Relaxed crystal structures

KTa2O4F3 (I4/mmm), relaxed in r2SCAN+rVV10:
{"group": "I4/mmm", "cell": {"a": 3.854, "c": 17.04}, "sites": [["K", "2a", 0, 0, 0], ["Ta", "4e", 0, 0, 0.3677], ["F", "2b", 0, 0, 0.5], ["F", "4e", 0, 0, 0.2591], ["O", "8g", 0, 0.5, 0.1151]]}

KTa2O4Cl2F (I4/mmm), relaxed in r2SCAN+rVV10:
{"group": "I4/mmm", "cell": {"a": 3.846, "c": 23.167}, "sites": [["K", "2a", 0, 0, 0], ["Ta", "4e", 0, 0, 0.4018], ["F", "2b", 0, 0, 0.5], ["Cl", "4e", 0, 0, 0.3039], ["O", "8g", 0, 0.5, 0.0853]]}

BaTa2O5F2 (I4/mmm), relaxed in r2SCAN+rVV10:
{"group": "I4/mmm", "cell": {"a": 3.955, "c": 16.493}, "sites": [["Ba", "2a", 0, 0, 0], ["Ta", "4e", 0, 0, 0.3711], ["O", "2b", 0, 0, 0.5], ["F", "4e", 0, 0, 0.258], ["O", "8g", 0, 0.5, 0.118]]}

TaF5 (I4/mmm), relaxed in r2SCAN+rVV10:
{"group": "I4/mmm", "cell": {"a": 6.628, "c": 4.045}, "sites": [["Ta", "2a", 0, 0, 0], ["F", "2b", 0, 0, 0.5], ["F", "8i", 0.2812, 0, 0]]}

TaF5 (I4/m), relaxed in r2SCAN+rVV10:
{"group": "I4/m", "cell": {"a": 6.261, "c": 4.033}, "sites": [["Ta", "2a", 0, 0, 0], ["F", "2b", 0, 0, 0.5], ["F", "8h", 0.2818, 0.0981, 0]]}

CaTa2O5Cl2 (I4/mmm), relaxed in r2SCAN+rVV10:
{"group": "I4/mmm", "cell": {"a": 3.896, "c": 22.176}, "sites": [["Ca", "2a", 0, 0, 0], ["Ta", "4e", 0, 0, 0.4088], ["O", "2b", 0, 0, 0.5], ["Cl", "4e", 0, 0, 0.3053], ["O", "8g", 0, 0.5, 0.0797]]}

NaTa2O4Cl3 (I4/mmm), relaxed in r2SCAN+rVV10:
{"group": "I4/mmm", "cell": {"a": 3.803, "c": 25.376}, "sites": [["Na", "2a", 0, 0, 0], ["Ta", "4e", 0, 0, 0.3891], ["Cl", "2b", 0, 0, 0.5], ["Cl", "4e", 0, 0, 0.2999], ["O", "8g", 0, 0.5, 0.0969]]}

SnTa2O5Cl2 (I4/mmm), relaxed in r2SCAN+rVV10:
{"group": "I4/mmm", "cell": {"a": 3.923, "c": 22.31}, "sites": [["Sn", "2a", 0, 0, 0], ["Ta", "4e", 0, 0, 0.4069], ["O", "2b", 0, 0, 0.5], ["Cl", "4e", 0, 0, 0.3043], ["O", "8g", 0, 0.5, 0.0838]]}

Na2SrTa2O7 (I4/mmm), relaxed in r2SCAN+rVV10:
{"group": "I4/mmm", "cell": {"a": 3.988, "c": 19.619}, "sites": [["Na", "4d", 0, 0.5, 0.25], ["Sr", "2a", 0, 0, 0], ["Ta", "4e", 0, 0, 0.3946], ["O", "2b", 0, 0, 0.5], ["O", "4e", 0, 0, 0.2993], ["O", "8g", 0, 0.5, 0.0957]]}
